Relaxed structures from a DFT study of an adlayer of C6H6 on Si-terminated Mo5Si3(110)

They can include metastable forms and reference structures, such as a clean host or a free molecule. Learned potentials proposed many of the starting structures, and made any amorphous part.

A slab (C6H6Mo30Si24), relaxed in rev-vdW-DF2 with the first 21 atoms held:
66
Lattice="10.0396 0 0 -0.743 10.012 0 0 0 27.5" pbc="T T F"
Si 9.141 0.834 6
Si 7.344 2.503 6
Si 5.547 4.172 6
Si 3.75 5.84 6
Si 1.953 7.509 6
Si 0.156 9.178 6
Mo 6.842 0.161 7.01
Mo 1.4 1.508 7.01
Mo 3.248 3.498 7.01
Mo 7.846 4.845 7.01
Mo -0.346 6.835 7.01
Mo 4.251 8.183 7.01
Si 4.121 0.834 7.129
Si 0.527 4.172 7.129
Si 6.973 7.509 7.129
Mo 8.93 2.409 8.058
Mo 5.758 2.597 8.058
Mo 5.335 5.746 8.058
Mo 2.164 5.935 8.058
Mo 1.741 9.083 8.058
Mo 8.61 9.272 8.058
Mo 5.002 0.017 9.43
Si 0.78 0.834 9.378
Si 7.465 0.831 9.377
Mo 3.242 1.654 9.432
Mo 1.41 3.355 9.434
Si 3.874 4.17 9.378
Si 7.22 4.177 9.378
Mo -0.352 4.992 9.434
Mo 7.856 6.692 9.431
Si 0.278 7.51 9.378
Si 3.627 7.51 9.374
Mo 6.092 8.327 9.43
Mo 8.954 2.435 10.709
Mo 5.746 2.582 10.729
Mo 5.352 5.762 10.725
Mo 2.146 5.915 10.724
Mo 1.756 9.101 10.725
Mo 8.596 9.258 10.729
Mo 6.838 0.156 11.737
Mo 1.405 1.513 11.738
Mo 3.249 3.498 11.739
Mo 7.851 4.849 11.739
Mo -0.345 6.836 11.739
Mo 4.251 8.182 11.724
Si 4.121 0.837 11.842
Si 6.977 7.508 11.841
Si 0.529 4.173 11.857
Si 9.142 0.85 12.738
Si 7.359 2.504 12.74
Si 5.552 4.174 12.763
Si 3.75 5.842 12.754
Si 1.956 7.51 12.755
Si 0.159 9.183 12.763
H 5.369 8.32 15
H 4.731 0.367 15.214
C 5.831 9.255 15.326
C 5.797 0.398 15.452
H 7.801 8.39 15.524
C 7.195 9.293 15.626
C 6.385 1.593 15.876
C 8.527 0.477 16.044
H 5.778 2.494 15.975
C 7.751 1.632 16.17
H 9.594 0.508 16.276
H 8.212 2.567 16.494

A slab (C6H6Mo30Si24), relaxed in rev-vdW-DF2 with the first 21 atoms held:
66
Lattice="10.0396 0 0 -0.743 10.012 0 0 0 27.5" pbc="T T F"
Si 9.141 0.834 6
Si 7.344 2.503 6
Si 5.547 4.172 6
Si 3.75 5.84 6
Si 1.953 7.509 6
Si 0.156 9.178 6
Mo 6.842 0.161 7.01
Mo 1.4 1.508 7.01
Mo 3.248 3.498 7.01
Mo 7.846 4.845 7.01
Mo -0.346 6.835 7.01
Mo 4.251 8.183 7.01
Si 4.121 0.834 7.129
Si 0.527 4.172 7.129
Si 6.973 7.509 7.129
Mo 8.93 2.409 8.058
Mo 5.758 2.597 8.058
Mo 5.335 5.746 8.058
Mo 2.164 5.935 8.058
Mo 1.741 9.083 8.058
Mo 8.61 9.272 8.058
Mo 5.004 0.018 9.432
Si 0.776 0.836 9.374
Si 7.466 0.835 9.378
Mo 3.241 1.652 9.431
Mo 1.408 3.354 9.431
Si 3.871 4.169 9.377
Si 7.225 4.171 9.378
Mo -0.353 4.992 9.432
Mo 7.855 6.693 9.434
Si 0.28 7.507 9.378
Si 3.625 7.514 9.378
Mo 6.093 8.329 9.434
Mo 8.944 2.426 10.725
Mo 5.744 2.583 10.729
Mo 5.36 5.772 10.709
Mo 2.152 5.92 10.729
Mo 1.758 9.099 10.725
Mo 8.591 9.252 10.724
Mo 6.842 0.161 11.739
Mo 1.399 1.508 11.725
Mo 3.244 3.494 11.738
Mo 7.85 4.851 11.739
Mo -0.346 6.836 11.739
Mo 4.256 8.188 11.738
Si 4.124 0.834 11.842
Si 0.526 4.176 11.842
Si 6.974 7.511 11.857
Si 5.547 4.187 12.74
Si 3.766 5.843 12.739
Si 9.143 0.835 12.754
Si 7.346 2.508 12.763
Si 1.958 7.512 12.763
Si 0.157 9.181 12.755
H 1.527 2.528 14.986
H 3.724 1.384 15.223
C 2.402 3.091 15.319
C 3.634 2.447 15.459
H 1.322 4.955 15.502
C 2.286 4.452 15.615
C 4.752 3.165 15.892
H 5.715 2.661 16.002
C 3.405 5.171 16.044
C 4.638 4.527 16.183
H 3.315 6.234 16.273
H 5.512 5.09 16.515

A slab (C6H6Mo30Si24), relaxed in rev-vdW-DF2 with the first 21 atoms held:
66
Lattice="10.0396 0 0 -0.743 10.012 0 0 0 27.5" pbc="T T F"
Si 9.141 0.834 6
Si 7.344 2.503 6
Si 5.547 4.172 6
Si 3.75 5.84 6
Si 1.953 7.509 6
Si 0.156 9.178 6
Mo 6.842 0.161 7.01
Mo 1.4 1.508 7.01
Mo 3.248 3.498 7.01
Mo 7.846 4.845 7.01
Mo -0.346 6.835 7.01
Mo 4.251 8.183 7.01
Si 4.121 0.834 7.129
Si 0.527 4.172 7.129
Si 6.973 7.509 7.129
Mo 8.93 2.409 8.058
Mo 5.758 2.597 8.058
Mo 5.335 5.746 8.058
Mo 2.164 5.935 8.058
Mo 1.741 9.083 8.058
Mo 8.61 9.272 8.058
Mo 5.004 0.018 9.432
Si 0.776 0.836 9.374
Si 7.466 0.835 9.378
Mo 3.241 1.652 9.431
Mo 1.408 3.354 9.43
Si 3.871 4.169 9.377
Si 7.225 4.171 9.378
Mo -0.353 4.992 9.432
Mo 7.855 6.693 9.434
Si 0.28 7.507 9.378
Si 3.625 7.514 9.378
Mo 6.093 8.329 9.434
Mo 8.944 2.426 10.725
Mo 5.744 2.583 10.728
Mo 5.359 5.772 10.709
Mo 2.151 5.919 10.729
Mo 1.757 9.099 10.725
Mo 8.591 9.252 10.724
Mo 6.843 0.161 11.739
Mo 1.4 1.507 11.724
Mo 3.243 3.494 11.737
Mo 7.85 4.85 11.738
Mo -0.346 6.835 11.739
Mo 4.256 8.187 11.738
Si 4.125 0.833 11.842
Si 0.526 4.175 11.841
Si 6.974 7.511 11.857
Si 5.547 4.187 12.739
Si 3.764 5.842 12.74
Si 9.143 0.835 12.755
Si 7.345 2.508 12.764
Si 1.957 7.512 12.762
Si 0.156 9.179 12.754
H 2.331 1.744 14.975
H 1.053 3.867 15.21
C 2.838 2.652 15.309
C 2.119 3.842 15.448
H 4.764 1.689 15.495
C 4.203 2.619 15.609
C 2.766 5.002 15.883
C 4.85 3.78 16.041
H 2.203 5.931 15.992
C 4.131 4.971 16.178
H 5.916 3.755 16.273
H 4.638 5.878 16.512

A slab (C6H6Mo30Si24), relaxed in rev-vdW-DF2 with the first 21 atoms held:
66
Lattice="10.0396 0 0 -0.743 10.012 0 0 0 27.5" pbc="T T F"
Si 9.141 0.834 6
Si 7.344 2.503 6
Si 5.547 4.172 6
Si 3.75 5.84 6
Si 1.953 7.509 6
Si 0.156 9.178 6
Mo 6.842 0.161 7.01
Mo 1.4 1.508 7.01
Mo 3.248 3.498 7.01
Mo 7.846 4.845 7.01
Mo -0.346 6.835 7.01
Mo 4.251 8.183 7.01
Si 4.121 0.834 7.129
Si 0.527 4.172 7.129
Si 6.973 7.509 7.129
Mo 8.93 2.409 8.058
Mo 5.758 2.597 8.058
Mo 5.335 5.746 8.058
Mo 2.164 5.935 8.058
Mo 1.741 9.083 8.058
Mo 8.61 9.272 8.058
Mo 5.001 0.015 9.434
Si 0.774 0.836 9.378
Si 7.469 0.829 9.378
Mo 3.239 1.651 9.434
Mo 1.407 3.352 9.432
Si 3.869 4.172 9.378
Si 7.223 4.175 9.377
Mo -0.353 4.989 9.43
Mo 7.853 6.691 9.431
Si 0.279 7.507 9.374
Si 3.628 7.508 9.378
Mo 6.09 8.326 9.432
Mo 8.942 2.424 10.729
Mo 5.734 2.571 10.709
Mo 5.35 5.76 10.729
Mo 2.15 5.917 10.725
Mo 1.76 9.103 10.725
Mo 8.593 9.256 10.725
Mo 6.837 0.156 11.739
Mo 1.4 1.508 11.74
Mo 3.244 3.492 11.739
Mo 7.85 4.85 11.737
Mo -0.346 6.835 11.725
Mo 4.251 8.182 11.74
Si 0.527 4.168 11.842
Si 6.969 7.509 11.843
Si 4.12 0.833 11.857
Si 7.329 2.501 12.74
Si 5.547 4.156 12.738
Si 9.136 0.83 12.762
Si 3.748 5.835 12.763
Si 1.95 7.507 12.755
Si 0.155 9.175 12.755
H 8.48 6.702 15.05
H -0.042 4.734 15.181
C 8.941 4.627 15.439
C 8.088 5.731 15.361
H 6.069 6.457 15.623
C 6.736 5.594 15.688
C 8.442 3.385 15.84
H 9.11 2.522 15.901
C 6.236 4.351 16.084
C 7.089 3.246 16.16
H 5.179 4.243 16.334
H 6.697 2.275 16.467

A slab (C6H6Mo30Si24), relaxed in rev-vdW-DF2 with the first 21 atoms held:
66
Lattice="10.0396 0 0 -0.743 10.012 0 0 0 27.5" pbc="T T F"
Si 9.141 0.834 6
Si 7.344 2.503 6
Si 5.547 4.172 6
Si 3.75 5.84 6
Si 1.953 7.509 6
Si 0.156 9.178 6
Mo 6.842 0.161 7.01
Mo 1.4 1.508 7.01
Mo 3.248 3.498 7.01
Mo 7.846 4.845 7.01
Mo -0.346 6.835 7.01
Mo 4.251 8.183 7.01
Si 4.121 0.834 7.129
Si 0.527 4.172 7.129
Si 6.973 7.509 7.129
Mo 8.93 2.409 8.058
Mo 5.758 2.597 8.058
Mo 5.335 5.746 8.058
Mo 2.164 5.935 8.058
Mo 1.741 9.083 8.058
Mo 8.61 9.272 8.058
Mo 5.002 0.017 9.43
Si 0.78 0.834 9.378
Si 7.465 0.831 9.377
Mo 3.241 1.654 9.432
Mo 1.41 3.355 9.434
Si 3.874 4.17 9.378
Si 7.22 4.176 9.378
Mo -0.352 4.991 9.434
Mo 7.855 6.692 9.431
Si 0.278 7.51 9.378
Si 3.627 7.51 9.374
Mo 6.092 8.326 9.43
Mo 8.954 2.435 10.71
Mo 5.745 2.582 10.729
Mo 5.352 5.762 10.725
Mo 2.145 5.914 10.724
Mo 1.756 9.101 10.725
Mo 8.595 9.258 10.729
Mo 6.838 0.155 11.737
Mo 1.404 1.513 11.738
Mo 3.249 3.498 11.739
Mo 7.85 4.849 11.739
Mo -0.345 6.836 11.739
Mo 4.251 8.182 11.724
Si 4.121 0.837 11.842
Si 6.977 7.507 11.841
Si 0.529 4.173 11.858
Si 9.141 0.848 12.74
Si 7.358 2.503 12.74
Si 5.552 4.174 12.763
Si 3.75 5.842 12.754
Si 1.955 7.51 12.755
Si 0.158 9.182 12.763
H 5.402 8.261 15.004
H 4.709 0.273 15.192
C 5.836 9.209 15.329
C 5.771 0.333 15.44
H 7.827 8.397 15.553
C 7.196 9.285 15.644
C 6.324 1.544 15.864
H 5.691 2.431 15.951
C 8.492 0.486 16.061
C 7.684 1.621 16.172
H 9.555 0.546 16.303
H 8.117 2.57 16.496

A slab (C12H12Mo30Si24), relaxed in rev-vdW-DF2 with the first 21 atoms held:
78
Lattice="10.0396 0 0 -0.743 10.012 0 0 0 27.5" pbc="T T F"
Si 9.141 0.834 6
Si 7.344 2.503 6
Si 5.547 4.172 6
Si 3.75 5.84 6
Si 1.953 7.509 6
Si 0.156 9.178 6
Mo 6.842 0.161 7.01
Mo 1.4 1.508 7.01
Mo 3.248 3.498 7.01
Mo 7.846 4.845 7.01
Mo -0.346 6.835 7.01
Mo 4.251 8.183 7.01
Si 4.121 0.834 7.129
Si 0.527 4.172 7.129
Si 6.973 7.509 7.129
Mo 8.93 2.409 8.058
Mo 5.758 2.597 8.058
Mo 5.335 5.746 8.058
Mo 2.164 5.935 8.058
Mo 1.741 9.083 8.058
Mo 8.61 9.272 8.058
Mo 5.005 0.023 9.436
Si 0.776 0.807 9.387
Si 7.483 0.821 9.379
Mo 3.24 1.651 9.433
Mo 1.405 3.345 9.397
Si 3.873 4.179 9.377
Si 7.224 4.177 9.402
Mo -0.359 5.004 9.424
Mo 7.853 6.684 9.417
Si 0.292 7.526 9.389
Si 3.607 7.517 9.387
Mo 6.084 8.324 9.406
Mo 8.912 2.441 10.725
Mo 5.742 2.588 10.743
Mo 5.372 5.743 10.748
Mo 2.169 5.909 10.751
Mo 1.767 9.094 10.835
Mo 8.593 9.241 10.774
Mo 6.816 0.149 11.726
Mo 1.4 1.574 11.707
Mo 3.227 3.476 11.718
Si 0.56 4.13 11.737
Mo 4.334 8.203 11.716
Mo -0.383 6.746 11.769
Si 6.949 7.546 11.761
Si 4.112 0.837 11.854
Mo 7.862 4.862 11.86
Si 9.136 0.895 12.728
Si 7.318 2.487 12.783
Si 5.523 4.155 12.793
Si 3.799 5.851 12.752
Si 2.062 7.516 12.817
Si 0.12 9.259 12.778
H 0.826 5.246 14.046
H 8.462 5.162 14.018
C 0.303 6.205 13.985
C 8.915 6.187 13.952
C 1.089 7.379 14.493
C 0.202 8.634 14.623
C 8.201 7.24 14.682
H 7.15 7.075 14.933
H 1.834 2.14 14.95
C 8.848 8.363 15.075
H 0.7 9.414 15.22
H 9.419 2.191 15.345
H 1.675 7.146 15.397
C 1.402 2.899 15.609
H 8.327 9.128 15.656
C 0.023 2.932 15.826
H 3.305 3.827 16.034
C 2.228 3.85 16.213
C 9.506 3.92 16.64
H 8.425 3.95 16.799
C 1.671 4.832 17.035
C 0.29 4.872 17.243
H 2.316 5.573 17.511
H -0.145 5.651 17.872

A slab (C12H12Mo30Si24), relaxed in rev-vdW-DF2 with the first 21 atoms held:
78
Lattice="10.0396 0 0 -0.743 10.012 0 0 0 27.5" pbc="T T F"
Si 9.141 0.834 6
Si 7.344 2.503 6
Si 5.547 4.172 6
Si 3.75 5.84 6
Si 1.953 7.509 6
Si 0.156 9.178 6
Mo 6.842 0.161 7.01
Mo 1.4 1.508 7.01
Mo 3.248 3.498 7.01
Mo 7.846 4.845 7.01
Mo -0.346 6.835 7.01
Mo 4.251 8.183 7.01
Si 4.121 0.834 7.129
Si 0.527 4.172 7.129
Si 6.973 7.509 7.129
Mo 8.93 2.409 8.058
Mo 5.758 2.597 8.058
Mo 5.335 5.746 8.058
Mo 2.164 5.935 8.058
Mo 1.741 9.083 8.058
Mo 8.61 9.272 8.058
Mo 5.006 0.023 9.436
Si 0.776 0.807 9.387
Si 7.483 0.821 9.379
Mo 3.241 1.651 9.433
Mo 1.405 3.345 9.397
Si 3.873 4.179 9.377
Si 7.225 4.177 9.402
Mo -0.359 5.005 9.425
Mo 7.853 6.684 9.417
Si 0.292 7.526 9.389
Si 3.607 7.517 9.387
Mo 6.084 8.324 9.406
Mo 8.912 2.441 10.725
Mo 5.742 2.588 10.743
Mo 5.373 5.744 10.747
Mo 2.169 5.91 10.751
Mo 1.768 9.094 10.835
Mo 8.593 9.241 10.774
Mo 6.817 0.15 11.726
Mo 1.4 1.574 11.707
Mo 3.228 3.476 11.718
Si 0.56 4.131 11.737
Mo 4.335 8.203 11.715
Mo -0.382 6.746 11.77
Si 6.95 7.545 11.762
Si 4.113 0.837 11.854
Mo 7.863 4.862 11.86
Si 9.137 0.897 12.73
Si 7.319 2.487 12.784
Si 5.523 4.156 12.793
Si 3.8 5.852 12.752
Si 2.064 7.517 12.817
Si 0.121 9.26 12.778
H 0.831 5.248 14.047
H 8.465 5.163 14.021
C 0.307 6.207 13.986
C 8.919 6.188 13.956
C 1.092 7.382 14.494
C 0.204 8.636 14.624
C 8.205 7.241 14.685
H 1.892 2.137 14.92
H 7.154 7.075 14.936
C 8.851 8.365 15.077
H 0.702 9.416 15.219
H 9.483 2.218 15.348
H 1.679 7.149 15.398
C 1.479 2.9 15.586
H 8.33 9.129 15.658
C 0.104 2.949 15.823
H 3.399 3.803 15.984
C 2.325 3.839 16.179
C 9.61 3.942 16.647
H 8.533 3.986 16.823
C 1.792 4.827 17.011
C 0.416 4.883 17.24
H 2.453 5.559 17.479
H -0.001 5.664 17.878

A slab (C12H12Mo30Si24), relaxed in rev-vdW-DF2 with the first 21 atoms held:
78
Lattice="10.0396 0 0 -0.743 10.012 0 0 0 27.5" pbc="T T F"
Si 9.141 0.834 6
Si 7.344 2.503 6
Si 5.547 4.172 6
Si 3.75 5.84 6
Si 1.953 7.509 6
Si 0.156 9.178 6
Mo 6.842 0.161 7.01
Mo 1.4 1.508 7.01
Mo 3.248 3.498 7.01
Mo 7.846 4.845 7.01
Mo -0.346 6.835 7.01
Mo 4.251 8.183 7.01
Si 4.121 0.834 7.129
Si 0.527 4.172 7.129
Si 6.973 7.509 7.129
Mo 8.93 2.409 8.058
Mo 5.758 2.597 8.058
Mo 5.335 5.746 8.058
Mo 2.164 5.935 8.058
Mo 1.741 9.083 8.058
Mo 8.61 9.272 8.058
Mo 5.006 0.024 9.436
Si 0.776 0.807 9.387
Si 7.483 0.821 9.379
Mo 3.241 1.651 9.433
Mo 1.405 3.345 9.397
Si 3.873 4.179 9.377
Si 7.225 4.177 9.402
Mo -0.358 5.005 9.424
Mo 7.853 6.685 9.417
Si 0.292 7.527 9.39
Si 3.607 7.518 9.387
Mo 6.085 8.324 9.406
Mo 8.913 2.441 10.726
Mo 5.743 2.589 10.743
Mo 5.374 5.744 10.746
Mo 2.17 5.91 10.75
Mo 1.768 9.095 10.835
Mo 8.593 9.242 10.776
Mo 6.818 0.15 11.726
Mo 1.4 1.574 11.707
Mo 3.229 3.477 11.717
Si 0.561 4.131 11.736
Mo 4.336 8.204 11.715
Mo -0.381 6.746 11.771
Si 6.951 7.545 11.762
Si 4.113 0.838 11.854
Mo 7.864 4.862 11.86
Si 9.138 0.899 12.735
Si 7.321 2.488 12.784
Si 5.525 4.157 12.792
Si 3.802 5.852 12.75
Si 2.066 7.518 12.816
Si 0.121 9.259 12.779
H 0.839 5.249 14.045
H 8.472 5.16 14.022
C 0.313 6.206 13.986
C 8.924 6.185 13.957
C 1.096 7.382 14.494
C 0.208 8.636 14.624
C 8.21 7.237 14.688
H 1.725 2.007 14.861
H 7.159 7.071 14.938
C 8.855 8.362 15.079
H 0.705 9.415 15.221
H 1.684 7.15 15.397
H 9.387 2.38 15.488
C 1.461 2.822 15.54
H 3.5 3.504 15.747
H 8.333 9.127 15.659
C 0.126 3.035 15.889
C 2.458 3.666 16.034
C -0.213 4.095 16.733
C 2.119 4.72 16.884
H 8.781 4.269 17
C 0.783 4.936 17.231
H 2.898 5.379 17.273
H 0.517 5.768 17.887

A slab (C12H12Mo30Si24), relaxed in rev-vdW-DF2 with the first 21 atoms held:
78
Lattice="10.0396 0 0 -0.743 10.012 0 0 0 27.5" pbc="T T F"
Si 9.141 0.834 6
Si 7.344 2.503 6
Si 5.547 4.172 6
Si 3.75 5.84 6
Si 1.953 7.509 6
Si 0.156 9.178 6
Mo 6.842 0.161 7.01
Mo 1.4 1.508 7.01
Mo 3.248 3.498 7.01
Mo 7.846 4.845 7.01
Mo -0.346 6.835 7.01
Mo 4.251 8.183 7.01
Si 4.121 0.834 7.129
Si 0.527 4.172 7.129
Si 6.973 7.509 7.129
Mo 8.93 2.409 8.058
Mo 5.758 2.597 8.058
Mo 5.335 5.746 8.058
Mo 2.164 5.935 8.058
Mo 1.741 9.083 8.058
Mo 8.61 9.272 8.058
Mo 5.006 0.023 9.436
Si 0.776 0.807 9.387
Si 7.483 0.821 9.379
Mo 3.24 1.651 9.433
Mo 1.405 3.345 9.397
Si 3.873 4.18 9.377
Si 7.225 4.177 9.402
Mo -0.359 5.005 9.424
Mo 7.853 6.685 9.417
Si 0.292 7.526 9.389
Si 3.607 7.518 9.387
Mo 6.084 8.324 9.406
Mo 8.912 2.441 10.726
Mo 5.742 2.588 10.742
Mo 5.373 5.744 10.747
Mo 2.169 5.91 10.751
Mo 1.768 9.094 10.835
Mo 8.593 9.242 10.775
Mo 6.817 0.15 11.726
Mo 1.4 1.574 11.708
Mo 3.228 3.476 11.718
Si 0.561 4.131 11.737
Mo 4.335 8.203 11.715
Mo -0.382 6.746 11.77
Si 6.949 7.546 11.762
Si 4.112 0.837 11.855
Mo 7.863 4.862 11.86
Si 9.137 0.898 12.733
Si 7.319 2.488 12.783
Si 5.523 4.156 12.792
Si 3.8 5.852 12.751
Si 2.064 7.517 12.816
Si 0.12 9.259 12.778
H 0.831 5.247 14.045
H 8.466 5.161 14.019
C 0.307 6.205 13.985
C 8.919 6.187 13.953
C 1.092 7.38 14.494
C 0.204 8.634 14.624
C 8.204 7.239 14.684
H 1.675 2.062 14.895
H 7.153 7.072 14.934
C 8.851 8.362 15.076
H 0.702 9.414 15.221
H 9.306 2.341 15.446
H 1.678 7.147 15.397
C 1.359 2.861 15.57
H 8.329 9.127 15.657
C 0.006 3.022 15.876
H 3.363 3.615 15.855
C 2.307 3.736 16.106
C 9.638 4.062 16.714
H 8.579 4.195 16.945
C 1.899 4.77 16.951
C 0.545 4.936 17.251
H 2.639 5.453 17.374
H 0.226 5.753 17.901

A slab (C18H18Mo30Si24), relaxed in rev-vdW-DF2 with the first 21 atoms held:
90
Lattice="10.0396 0 0 -0.743 10.012 0 0 0 27.5" pbc="T T F"
Si 9.141 0.834 6
Si 7.344 2.503 6
Si 5.547 4.172 6
Si 3.75 5.84 6
Si 1.953 7.509 6
Si 0.156 9.178 6
Mo 6.842 0.161 7.01
Mo 1.4 1.508 7.01
Mo 3.248 3.498 7.01
Mo 7.846 4.845 7.01
Mo -0.346 6.835 7.01
Mo 4.251 8.183 7.01
Si 4.121 0.834 7.129
Si 0.527 4.172 7.129
Si 6.973 7.509 7.129
Mo 8.93 2.409 8.058
Mo 5.758 2.597 8.058
Mo 5.335 5.746 8.058
Mo 2.164 5.935 8.058
Mo 1.741 9.083 8.058
Mo 8.61 9.272 8.058
Mo 5.007 0.023 9.432
Si 0.778 0.806 9.388
Si 7.484 0.821 9.379
Mo 3.24 1.652 9.43
Mo 1.405 3.346 9.398
Si 3.875 4.179 9.378
Si 7.224 4.178 9.403
Mo -0.358 5.005 9.426
Mo 7.853 6.684 9.417
Si 0.292 7.526 9.39
Si 3.608 7.517 9.386
Mo 6.085 8.324 9.405
Mo 8.917 2.442 10.723
Mo 5.746 2.59 10.747
Mo 2.17 5.907 10.75
Mo 5.373 5.743 10.751
Mo 1.768 9.093 10.837
Mo 8.595 9.242 10.777
Mo 6.817 0.147 11.721
Mo 1.401 1.576 11.71
Mo 3.229 3.478 11.72
Si 0.562 4.131 11.741
Mo 4.335 8.202 11.711
Si 4.111 0.841 11.839
Mo -0.381 6.747 11.773
Si 6.95 7.545 11.761
Mo 7.865 4.862 11.863
Si 9.134 0.898 12.735
Si 7.325 2.487 12.778
Si 5.526 4.158 12.8
Si 3.799 5.853 12.757
Si 2.054 7.509 12.814
Si 0.122 9.264 12.781
H 8.464 5.166 14.022
C 0.304 6.212 13.99
C 8.915 6.192 13.954
H 0.829 5.254 14.052
C 1.089 7.387 14.501
C 0.2 8.64 14.627
C 8.197 7.249 14.673
H 3.058 9.576 14.839
H 7.139 7.094 14.907
H 4.369 1.975 14.998
H 1.749 2.169 15.02
C 8.843 8.373 15.065
H 0.69 9.42 15.23
H 9.333 2.288 15.395
H 1.672 7.155 15.407
C 3.913 9.893 15.44
C 4.973 1.237 15.532
H 8.312 9.148 15.622
C 1.334 2.944 15.671
C -0.045 3.014 15.878
H 4.456 7.88 16.005
H 3.259 3.822 16.115
C 4.7 8.942 16.093
C 6.081 1.644 16.277
H 6.332 2.706 16.34
C 2.18 3.875 16.279
C 9.46 4.021 16.686
H 8.38 4.084 16.839
C 5.803 9.351 16.845
C 6.867 0.696 16.936
C 1.645 4.877 17.091
C 0.265 4.954 17.291
H 6.419 8.609 17.359
H 7.734 1.016 17.52
H 2.307 5.602 17.57
H -0.154 5.746 17.915

A slab (C18H18Mo30Si24), relaxed in rev-vdW-DF2 with the first 21 atoms held:
90
Lattice="10.0396 0 0 -0.743 10.012 0 0 0 27.5" pbc="T T F"
Si 9.141 0.834 6
Si 7.344 2.503 6
Si 5.547 4.172 6
Si 3.75 5.84 6
Si 1.953 7.509 6
Si 0.156 9.178 6
Mo 6.842 0.161 7.01
Mo 1.4 1.508 7.01
Mo 3.248 3.498 7.01
Mo 7.846 4.845 7.01
Mo -0.346 6.835 7.01
Mo 4.251 8.183 7.01
Si 4.121 0.834 7.129
Si 0.527 4.172 7.129
Si 6.973 7.509 7.129
Mo 8.93 2.409 8.058
Mo 5.758 2.597 8.058
Mo 5.335 5.746 8.058
Mo 2.164 5.935 8.058
Mo 1.741 9.083 8.058
Mo 8.61 9.272 8.058
Mo 5.006 0.023 9.432
Si 0.777 0.806 9.388
Si 7.483 0.821 9.378
Mo 3.24 1.651 9.43
Mo 1.405 3.345 9.398
Si 3.875 4.178 9.378
Si 7.224 4.178 9.403
Mo -0.359 5.004 9.426
Mo 7.853 6.684 9.417
Si 0.292 7.526 9.39
Si 3.607 7.517 9.386
Mo 6.084 8.323 9.405
Mo 8.916 2.442 10.723
Mo 5.745 2.59 10.746
Mo 2.169 5.906 10.749
Mo 5.372 5.742 10.751
Mo 1.767 9.092 10.837
Mo 8.594 9.242 10.777
Mo 6.816 0.147 11.721
Mo 1.4 1.575 11.71
Mo 3.228 3.477 11.72
Si 0.561 4.13 11.741
Mo 4.333 8.201 11.712
Si 4.111 0.84 11.839
Mo -0.382 6.746 11.771
Si 6.949 7.546 11.761
Mo 7.864 4.861 11.864
Si 9.134 0.898 12.734
Si 7.323 2.486 12.778
Si 5.524 4.157 12.8
Si 3.798 5.852 12.758
Si 2.051 7.506 12.813
Si 0.121 9.263 12.78
C 8.911 6.189 13.948
H 8.46 5.163 14.018
C 0.3 6.209 13.987
H 0.824 5.251 14.051
C 1.084 7.384 14.499
C 0.195 8.637 14.625
C 8.191 7.246 14.667
H 3.012 9.506 14.844
H 7.134 7.092 14.899
H 4.267 1.919 14.974
H 1.619 2.136 15.045
C 8.837 8.37 15.06
H 0.683 9.416 15.232
H 9.208 2.314 15.419
H 1.668 7.152 15.406
C 3.868 9.849 15.429
C 4.897 1.2 15.504
H 8.305 9.145 15.617
C 1.223 2.926 15.689
C -0.155 3.029 15.895
H 4.464 7.854 16.002
H 3.167 3.763 16.125
C 4.686 8.922 16.077
C 6.007 1.639 16.229
H 6.234 2.707 16.278
C 2.09 3.843 16.288
C 9.374 4.056 16.692
H 8.295 4.145 16.845
C 5.79 9.363 16.81
C 6.824 0.715 16.884
C 1.577 4.864 17.091
C 0.2 4.975 17.289
H 6.428 8.639 17.322
H 7.691 1.059 17.453
H 2.255 5.579 17.562
H -0.201 5.782 17.905

A slab (C18H18Mo30Si24), relaxed in rev-vdW-DF2 with the first 21 atoms held:
90
Lattice="10.0396 0 0 -0.743 10.012 0 0 0 27.5" pbc="T T F"
Si 9.141 0.834 6
Si 7.344 2.503 6
Si 5.547 4.172 6
Si 3.75 5.84 6
Si 1.953 7.509 6
Si 0.156 9.178 6
Mo 6.842 0.161 7.01
Mo 1.4 1.508 7.01
Mo 3.248 3.498 7.01
Mo 7.846 4.845 7.01
Mo -0.346 6.835 7.01
Mo 4.251 8.183 7.01
Si 4.121 0.834 7.129
Si 0.527 4.172 7.129
Si 6.973 7.509 7.129
Mo 8.93 2.409 8.058
Mo 5.758 2.597 8.058
Mo 5.335 5.746 8.058
Mo 2.164 5.935 8.058
Mo 1.741 9.083 8.058
Mo 8.61 9.272 8.058
Mo 5.002 0.016 9.43
Si 0.775 0.837 9.377
Si 7.467 0.834 9.378
Mo 3.239 1.652 9.431
Mo 1.407 3.353 9.434
Si 3.872 4.17 9.379
Si 7.221 4.171 9.377
Mo -0.355 4.989 9.433
Mo 7.853 6.69 9.429
Si 0.277 7.509 9.376
Si 3.627 7.508 9.377
Mo 6.091 8.327 9.43
Mo 8.947 2.428 10.731
Mo 5.74 2.577 10.725
Mo 5.35 5.761 10.726
Mo 2.143 5.913 10.725
Mo 1.757 9.103 10.725
Mo 8.594 9.257 10.723
Mo 6.84 0.156 11.735
Mo 1.399 1.509 11.735
Mo 3.243 3.492 11.738
Mo 7.846 4.848 11.731
Mo -0.349 6.833 11.73
Mo 4.255 8.185 11.733
Si 4.121 0.833 11.844
Si 6.975 7.508 11.839
Si 0.527 4.17 11.86
Si 1.957 7.515 12.745
Si 9.139 0.831 12.761
Si 7.34 2.504 12.755
Si 5.544 4.167 12.76
Si 3.744 5.839 12.752
Si 0.15 9.173 12.757
H 5.913 6.899 14.595
H 2.851 0.855 14.739
H 5.201 1.59 15.073
H 7.72 8.519 15.113
H 8.677 5.11 15.241
C 3.497 0.311 15.433
H 0.661 6.538 15.41
C 9.643 4.659 15.479
C 6.475 6.804 15.528
C 4.817 0.725 15.622
H 8.846 2.659 15.647
C 0.743 5.461 15.575
C 9.741 3.285 15.707
C 7.486 7.721 15.824
C 1.98 4.891 15.884
C 0.937 2.713 16.017
H 2.867 5.526 15.961
H 1.225 8.898 15.976
C 2.078 3.514 16.102
C 2.261 9.217 16.126
H 1.013 1.639 16.199
H 5.379 5.065 16.189
H 3.042 3.062 16.344
C 6.166 5.785 16.429
C 5.644 0.031 16.506
H 6.68 0.346 16.649
C 8.18 7.625 17.031
C 3.089 8.521 17.011
C 4.409 8.935 17.2
H 8.969 8.343 17.269
C 6.863 5.686 17.635
H 2.705 7.655 17.553
C 7.868 6.608 17.937
H 5.063 8.385 17.88
H 6.627 4.886 18.339
H 8.416 6.528 18.877
